Relaxed structures from a DFT study of a free-standing 1.17 nm thick (001) film of MoSi2 (I4/mmm); 9 atomic layers, both faces Si-terminated and cut 1.29 Å above the next Mo layer, with 9.7 Cl atoms/nm² adsorbed in an ordered layer on the top face

They can include metastable forms, forms that only their symmetry keeps from distorting, and reference structures, such as a clean host or a free molecule. Many lattices were held, and may come from another functional.

A film (1 Cl, 3 Mo and 6 Si atoms), relaxed in PBEsol:
10
Lattice="3.2033 0 0 0 3.2033 0 0 0 25.4" pbc="T T F"
Si 0.014 0.007 7.54
Mo 1.616 1.608 8.776
Si 0.016 0.006 10.037
Si 1.618 1.608 11.335
Mo 0.016 0.007 12.655
Si 1.619 1.609 13.934
Si 0.015 0.007 15.232
Mo 1.618 1.61 16.549
Si 0.015 0.009 17.752
Cl 1.549 1.582 19.268

A film (1 Cl, 3 Mo and 6 Si atoms), relaxed in PBEsol:
10
Lattice="3.2033 0 0 0 3.2033 0 0 0 25.4" pbc="T T F"
Si 0.063 0.112 7.536
Mo 1.664 1.714 8.751
Si 0.063 0.112 10.028
Si 1.664 1.714 11.325
Mo 0.063 0.112 12.63
Si 1.664 1.714 13.93
Si 0.063 0.112 15.242
Mo 1.664 1.714 16.505
Si 0.063 0.112 17.819
Cl 0.063 0.112 19.863

A film (1 Cl, 3 Mo and 6 Si atoms), relaxed in r2SCAN:
10
Lattice="3.2033 0 0 0 3.2033 0 0 0 25.4" pbc="T T F"
Si 0.063 0.112 7.531
Mo 1.664 1.714 8.752
Si 0.063 0.112 10.027
Si 1.664 1.714 11.331
Mo 0.063 0.112 12.634
Si 1.664 1.714 13.929
Si 0.063 0.112 15.245
Mo 1.664 1.714 16.509
Si 0.063 0.112 17.815
Cl 0.063 0.112 19.855
